Relaxed structures from a DFT study of the aqueous equilibrium [Ge(OH)5]⁻ + H2O ⇌ [Ge(OH)6]²⁻ + H⁺

They can include metastable forms and fragments. Learned potentials proposed many of the starting structures.

A dissolved species (1 Ge, 6 H and 6 O atoms, charge -2, singlet), relaxed in B3LYP-D4 in a continuum of water:
13
pbc="F F F"
Ge 0 0 0.002
O 1.419 0.35 1.254
O -0.181 -1.675 0.932
O 0.378 1.639 -0.932
O 1.181 -0.808 -1.285
O -1.526 -0.41 -1.096
O -1.268 0.901 1.134
H 1.858 1.156 0.948
H -0.986 -2.089 0.591
H -0.234 2.301 -0.581
H 1.323 -1.719 -0.99
H -1.178 -0.803 -1.909
H -0.787 1.158 1.933

A dissolved species (1 Ge, 2 H and 4 O atoms, charge -2, singlet), relaxed in B3LYP-D4 in a continuum of water:
7
pbc="F F F"
Ge 0.404 0.357 -0.186
O -0.619 -0.716 -1.301
O 1.988 0.377 -0.87
O 0.519 -0.674 1.352
O -0.475 1.804 0.173
H -1.558 -0.624 -1.08
H -0.259 -0.525 1.911

A dissolved species (1 Ge, 6 H and 6 O atoms, charge -2, singlet), relaxed in B3LYP-D4 in a continuum of water:
13
pbc="F F F"
Ge -0.001 -0.001 0
O -0.885 0.761 1.529
O 1.721 0.321 0.795
O 0.043 1.713 -0.871
O -1.723 -0.323 -0.794
O 0.883 -0.763 -1.529
O -0.045 -1.714 0.872
H -1.052 1.691 1.317
H 1.555 0.671 1.682
H 0.902 2.108 -0.666
H -1.556 -0.663 -1.685
H 1.058 -1.69 -1.313
H -0.902 -2.111 0.662

A dissolved species (1 Ge, 6 H and 6 O atoms, charge -2, singlet), relaxed in B3LYP-D4 in a continuum of water:
13
pbc="F F F"
Ge 0.067 -0.104 -0.064
O -1.539 -0.514 -1.039
O 0.961 -1.524 -0.981
O -0.838 1.331 0.868
O 0.545 1.149 -1.443
O -0.424 -1.342 1.325
O 1.693 0.274 0.89
H -1.254 -1.753 1.046
H 1.301 -1.156 -1.808
H -2.196 0.148 -0.78
H 1.498 1.007 1.491
H 1.39 1.54 -1.18
H -1.204 0.944 1.676

A dissolved species with 12 outer waters (1 Ge, 30 H and 18 O atoms, charge -2, singlet), relaxed in B3LYP-D4 in a continuum of water:
49
pbc="F F F"
Ge 0.364 0.191 -0.048
O -0.415 0.809 1.577
O 2.102 0.716 0.562
O 0.064 1.898 -0.878
O -1.39 -0.39 -0.593
O 1.146 -0.388 -1.689
O 0.674 -1.549 0.738
H -0.963 1.589 1.391
H 2.123 0.783 1.538
H 0.897 2.399 -0.922
H -1.366 -0.912 -1.418
H 1.485 -1.287 -1.577
H -0.143 -2.061 0.646
O 2.682 -3.18 0.05
H 1.919 -2.593 0.318
H 2.848 -3.744 0.819
O 4.251 -0.823 -0.06
H 3.851 -1.717 -0.041
H 3.479 -0.236 0.151
O -0.149 -0.035 -4.004
H -0.693 0.76 -3.8
H 0.388 -0.158 -3.17
O 0.986 -1.678 3.403
H 0.055 -1.456 3.622
H 0.955 -1.668 2.406
O -3.428 1.252 -1.041
H -2.685 0.608 -0.84
H -4.25 0.768 -0.877
O -1.945 3.2 0.393
H -2.666 2.653 0.02
H -1.154 2.85 -0.094
O -1.767 -1.989 -3.012
H -1.241 -1.307 -3.504
H -2.691 -1.8 -3.236
O -1.531 2.191 -3.017
H -2.377 1.911 -2.619
H -0.899 2.122 -2.248
O 2.38 0.69 3.448
H 1.794 1.368 3.816
H 1.863 -0.153 3.52
O 2.846 2.971 -0.621
H 2.646 2.139 -0.103
H 2.826 3.684 0.034
O -1.692 -0.749 3.314
H -2.174 -1.325 2.683
H -1.223 -0.122 2.691
O -2.865 -1.964 1.03
H -2.31 -1.394 0.427
H -2.611 -2.874 0.818

A dissolved species with 12 outer waters (1 Ge, 30 H and 18 O atoms, charge -2, singlet), relaxed in B3LYP-D4 in a continuum of water:
49
pbc="F F F"
Ge -0.2 -0.397 0.168
O -0.787 -0.004 1.938
O 1.624 -0.473 0.733
O -0.047 1.477 -0.231
O -2.015 -0.352 -0.418
O 0.403 -0.777 -1.629
O -0.36 -2.277 0.549
H -0.972 0.943 2.005
H 1.702 -0.627 1.697
H 0.871 1.764 -0.094
H -2.054 -0.282 -1.387
H 0.707 -1.698 -1.68
H -1.274 -2.533 0.355
O 3.04 1.625 -0.256
H 2.615 0.848 0.189
H 2.845 1.465 -1.204
O -3.815 1.231 0.709
H -4.504 1.382 0.046
H -3.153 0.618 0.265
O -1.842 3.207 0.813
H -1.134 2.599 0.47
H -2.636 2.625 0.82
O -2.105 -1.455 3.72
H -1.648 -0.868 3.046
H -2.079 -0.954 4.548
O 3.45 -2.019 -0.434
H 3.749 -1.53 -1.215
H 2.768 -1.422 -0.007
O -1.514 -0.134 -3.416
H -0.78 -0.495 -2.853
H -1.344 0.828 -3.35
O -1.818 4.654 -1.589
H -1.895 4.217 -0.708
H -1.308 4 -2.111
O 1.302 -3.728 -1.052
H 2.144 -3.247 -0.895
H 0.672 -3.287 -0.426
O -0.463 2.42 -2.697
H -0.357 2.049 -1.773
H 0.404 2.229 -3.096
O 2.01 -1.175 3.489
H 2.877 -1.602 3.552
H 1.362 -1.922 3.407
O 0.1 -3.088 3.072
H -0.671 -2.658 3.502
H -0.032 -2.837 2.115
O 2.07 0.944 -2.824
H 1.476 0.256 -2.404
H 2.617 0.46 -3.46

A dissolved species with 12 outer waters (1 Ge, 30 H and 18 O atoms, charge -2, singlet), relaxed in B3LYP-D4 in a continuum of water:
49
pbc="F F F"
Ge 0.46 -0.288 0.013
O -0.393 0.502 1.54
O 2.192 -0.035 0.76
O 0.552 1.4 -0.878
O -1.282 -0.553 -0.773
O 1.296 -1.114 -1.517
O 0.348 -1.993 0.869
H -0.729 1.39 1.321
H 2.098 0.365 1.637
H 1.474 1.721 -0.947
H -1.165 -0.922 -1.661
H 1.378 -2.06 -1.329
H -0.566 -2.308 0.822
O 3.229 2.366 -1.346
H 3.178 2.984 -2.09
H 3.452 1.492 -1.756
O -3.279 -1.73 0.62
H -2.994 -1.501 1.534
H -2.545 -1.353 0.064
O 1.182 0.305 3.779
H 0.564 0.46 3.023
H 1.417 -0.644 3.678
O -0.839 1.891 -3.112
H -1.754 1.85 -2.783
H -0.296 1.723 -2.29
O -3.034 1.466 -1.143
H -3.875 1.118 -0.775
H -2.384 0.727 -0.993
O 3.646 -0.159 -2.307
H 3.638 -0.208 -3.275
H 2.765 -0.542 -2.02
O 0.084 -0.657 -3.934
H -0.308 0.227 -3.765
H 0.549 -0.862 -3.085
O -1.229 3.091 0.266
H -0.485 2.608 -0.177
H -2.013 2.665 -0.146
O 3.868 -2.023 1.296
H 4.712 -1.603 1.515
H 3.26 -1.266 1.042
O 1.711 -2.409 3.136
H 2.604 -2.374 2.735
H 1.127 -2.287 2.335
O -5.215 0.095 0.009
H -4.563 -0.604 0.284
H -5.525 0.489 0.838
O -2.15 -0.877 3.004
H -1.496 -0.335 2.474
H -2.666 -0.228 3.505
